Relaxed surfaces of Rb2AgLuF6 (I4/m)

Miller indices refer to the conventional cell with roughly a = 6.4 Å, c = 9.2 Å. A slab's termination, or an adsorbate's site, needn't be the most stable one. Unless it was free, the lattice is the bulk crystal's, which may come from another functional.

A (101) slab (6 Ag, 36 F, 6 Lu and 12 Rb atoms), relaxed in r2SCAN with the first 22 atoms held:
60
Lattice="6.3831 0 0 -0.2084 10.9329 0 0 0 31.4427" pbc="T T F"
Ag 3.296 1.744 13.131
Ag 0 7.21 13.131
F 1.645 0.35 14.23
F 4.732 5.816 14.23
Rb 0.104 3.546 14.426
Rb 3.192 9.013 14.426
F 5.063 0.745 14.52
F 1.768 6.212 14.52
F 2.954 3.465 14.802
F 6.042 8.932 14.802
Lu 3.296 5.349 15.721
Lu 0 10.815 15.721
F 0.55 1.766 16.64
F 3.637 7.232 16.64
F 4.824 4.486 16.922
F 1.528 9.952 16.922
Rb 3.4 1.685 17.017
Rb 0.104 7.151 17.017
F 1.859 4.881 17.213
F 4.946 10.348 17.213
Ag 0.208 3.487 18.312
Ag 3.296 8.954 18.312
F 4.292 8.983 8.715
Ag 5.69 10.598 8.78
F 1.429 4.242 9.248
Rb 6.064 6.829 9.266
F 6.157 1.751 9.385
Rb 3.115 2.047 9.352
F 1.484 10.226 9.451
F 4.709 4.402 9.63
F 2.275 7.182 9.805
Lu 2.961 9.028 10.446
Lu -0.007 3.538 10.555
F 3.899 0.006 11.11
F 4.568 8.15 11.563
F 1.552 2.581 11.696
F 0.22 5.295 11.727
Rb 3.121 5.376 11.755
Rb 0.095 0.013 12.005
F 5.065 2.771 12.059
F 1.67 8.791 12.121
F 4.921 1.906 19.322
F 1.526 7.927 19.384
Rb 0.114 10.684 19.437
Rb 3.471 5.322 19.687
F -0.012 5.402 19.716
F 5.04 8.117 19.747
F 2.024 2.548 19.88
F 2.692 10.692 20.333
Lu 0.215 7.159 20.887
Lu 3.63 1.669 20.997
F 4.317 3.516 21.638
F 1.882 6.295 21.813
F 5.107 0.472 21.992
Rb 3.477 8.65 22.091
F 0.435 8.946 22.058
Rb 0.528 3.869 22.176
F 5.163 6.455 22.195
Ag 0.902 0.099 22.662
F 2.3 1.715 22.727

A (001) slab (6 Ag, 36 F, 6 Lu and 12 Rb atoms), relaxed in r2SCAN:
60
Lattice="8.8785 0 0 0 8.8785 0 0 0 29.6599" pbc="T T F"
F 4.944 0.01 8.136
F 8.373 4.429 8.136
Rb 6.659 2.22 8.379
Rb 6.659 6.659 8.374
Lu 8.85 4.442 10.199
F 8.718 6.559 10.246
F 4.599 6.759 10.246
Lu 4.468 8.875 10.199
Ag 0.102 0.004 10.299
F 4.641 2.113 10.288
F 8.676 2.326 10.288
Ag 4.337 4.435 10.299
F 6.688 4.465 10.317
F 6.63 8.853 10.317
F 2.385 0.026 10.431
F 2.055 4.413 10.431
F 8.749 4.458 12.337
F 4.568 8.86 12.337
Rb 2.22 2.22 12.477
Rb 6.659 2.22 12.524
Rb 2.22 6.659 12.488
Rb 6.659 6.659 12.529
F 0.07 0.002 12.713
F 4.369 4.437 12.713
Lu 0.037 0.003 14.83
Ag 4.466 0.005 14.83
F 6.848 0.501 14.83
F 0.536 2.072 14.83
F 3.904 2.367 14.83
F 6.47 3.938 14.83
Lu 4.402 4.437 14.83
Ag 8.851 4.434 14.83
F 2.34 4.959 14.83
F 4.922 6.498 14.83
F 8.395 6.82 14.83
F 2.099 8.359 14.83
F 0.07 0.002 16.947
F 4.369 4.437 16.947
Rb 6.659 2.22 17.136
Rb 6.659 6.659 17.131
Rb 2.22 2.22 17.183
Rb 2.22 6.659 17.172
F 8.749 4.458 17.323
F 4.568 8.86 17.323
F 2.385 0.026 19.229
F 2.055 4.413 19.229
F 6.688 4.465 19.343
F 6.63 8.853 19.343
Ag 0.102 0.004 19.361
F 4.641 2.113 19.372
F 8.676 2.326 19.372
Ag 4.337 4.435 19.361
F 8.718 6.559 19.414
F 4.599 6.759 19.414
Lu 8.85 4.442 19.461
Lu 4.468 8.875 19.461
Rb 6.659 2.22 21.281
Rb 6.659 6.659 21.286
F 4.944 0.01 21.524
F 8.373 4.429 21.524

A (001) slab (10 Ag, 60 F, 10 Lu and 20 Rb atoms), relaxed in r2SCAN with the first 28 atoms held:
100
Lattice="8.8785 0 0 0 8.8785 0 0 0 38.8331" pbc="T T F"
F 0 0 16.957
F 4.439 4.439 16.957
Rb 2.22 2.22 17.123
Rb 6.659 2.22 17.123
Rb 2.22 6.659 17.123
Rb 6.659 6.659 17.123
F 4.439 0 17.29
F 0 4.439 17.29
Ag 0 0 19.417
Lu 4.439 0 19.417
F 2.374 0.491 19.417
F 4.93 2.066 19.417
F 8.388 2.374 19.417
F 2.066 3.949 19.417
Lu 0 4.439 19.417
Ag 4.439 4.439 19.417
F 6.813 4.93 19.417
F 0.491 6.505 19.417
F 3.949 6.813 19.417
F 6.505 8.388 19.417
F 4.439 0 21.543
F 0 4.439 21.543
Rb 2.22 2.22 21.71
Rb 6.659 2.22 21.71
Rb 2.22 6.659 21.71
Rb 6.659 6.659 21.71
F 0 0 21.876
F 4.439 4.439 21.876
F 4.941 0.009 8.128
F 8.377 4.431 8.128
Rb 6.659 2.22 8.374
Rb 6.659 6.659 8.378
Lu 4.46 0 10.19
Lu 8.858 4.439 10.19
F 8.724 6.556 10.247
F 4.594 6.762 10.247
Ag 0.094 0.001 10.306
F 4.639 2.115 10.276
F 8.679 2.325 10.276
Ag 4.345 4.438 10.306
F 6.694 4.461 10.315
F 6.623 8.856 10.315
F 2.379 0.029 10.431
F 2.061 4.411 10.431
F 8.763 4.453 12.326
F 4.555 8.865 12.326
Rb 2.22 2.22 12.484
Rb 6.659 2.22 12.519
Rb 2.22 6.659 12.488
Rb 6.659 6.659 12.518
F 4.402 4.455 12.716
F 0.037 8.863 12.716
Ag 4.449 0.005 14.801
F 6.825 0.497 14.825
F 0.51 2.065 14.808
F 3.929 2.374 14.808
F 6.493 3.942 14.825
Lu 4.427 4.442 14.835
Ag 8.869 4.434 14.801
F 2.361 4.942 14.824
F 4.928 6.507 14.83
F 8.39 6.811 14.83
F 2.079 8.376 14.824
Lu 0.012 8.876 14.835
Ag 4.449 0.005 24.032
F 6.825 0.497 24.008
F 0.51 2.065 24.025
F 3.929 2.374 24.025
F 6.493 3.942 24.008
Lu 4.427 4.442 23.998
Ag 8.869 4.434 24.032
F 2.361 4.942 24.009
F 4.928 6.507 24.003
F 8.39 6.811 24.003
F 2.079 8.376 24.009
Lu 0.012 8.876 23.998
F 4.402 4.455 26.117
F 0.037 8.863 26.117
Rb 2.22 2.22 26.349
Rb 6.659 2.22 26.314
Rb 2.22 6.659 26.345
Rb 6.659 6.659 26.315
F 8.763 4.453 26.507
F 4.555 8.865 26.507
F 2.379 0.029 28.402
F 2.061 4.411 28.402
Ag 0.094 0.001 28.527
Ag 4.345 4.438 28.527
F 6.694 4.461 28.518
F 6.623 8.856 28.518
Lu 4.46 0 28.643
F 4.639 2.115 28.557
F 8.679 2.325 28.557
Lu 8.858 4.439 28.643
F 8.724 6.556 28.586
F 4.594 6.762 28.586
Rb 6.659 2.22 30.46
Rb 6.659 6.659 30.455
F 4.941 0.009 30.705
F 8.377 4.431 30.705

A (100) slab (6 Ag, 36 F, 6 Lu and 12 Rb atoms), relaxed in r2SCAN with the first 20 atoms held:
60
Lattice="6.278 0 0 0 9.1732 0 0 0 35.2103" pbc="T T F"
F 1.114 4.587 14.704
F 4.947 0 14.922
Lu 3.139 0 16.036
F 3.139 2.127 16.036
Rb 0 2.293 16.036
Ag 3.139 4.587 16.036
Rb 0 6.88 16.036
F 3.139 7.046 16.036
F 1.331 0 17.149
F 5.164 4.587 17.367
F 4.253 0 17.843
F 1.808 4.587 18.061
Ag 0 0 19.175
Rb 3.139 2.293 19.175
F 0 2.46 19.175
Lu 0 4.587 19.175
F 0 6.713 19.175
Rb 3.139 6.88 19.175
F 4.47 4.587 20.288
F 2.025 0 20.506
F 1.548 0 8.436
F 4.883 0 8.527
Lu 3.179 0 9.674
Rb 0.059 1.957 9.807
Rb 0.059 7.216 9.807
F 3.192 2.193 9.894
F 3.192 6.98 9.894
Ag 3.322 4.587 10.004
F 5.507 4.587 10.86
F 1.699 0 11.253
F 4.539 0 11.373
F 1.947 4.587 11.872
Rb 3.18 2.17 12.861
F 0 2.467 12.859
Lu 0.053 4.587 12.857
F 0 6.706 12.859
Rb 3.18 7.004 12.861
Ag 0.02 0 12.952
F 4.477 4.587 13.889
F 2.017 0 14.258
F 1.122 4.587 20.953
F 4.94 0 21.322
Rb 6.237 2.417 22.35
Ag 3.119 4.587 22.258
Rb 6.237 6.756 22.35
Lu 3.086 0 22.354
F 3.139 2.12 22.352
F 3.139 7.054 22.352
F 1.192 0 23.339
F 4.878 4.587 23.837
F 1.44 4.587 23.957
F 3.91 0 24.35
Ag 6.095 0 25.206
F 6.225 2.393 25.316
F 6.225 6.78 25.316
Rb 3.08 2.629 25.403
Rb 3.08 6.544 25.403
Lu 6.238 4.587 25.536
F 4.534 4.587 26.683
F 1.591 4.587 26.775
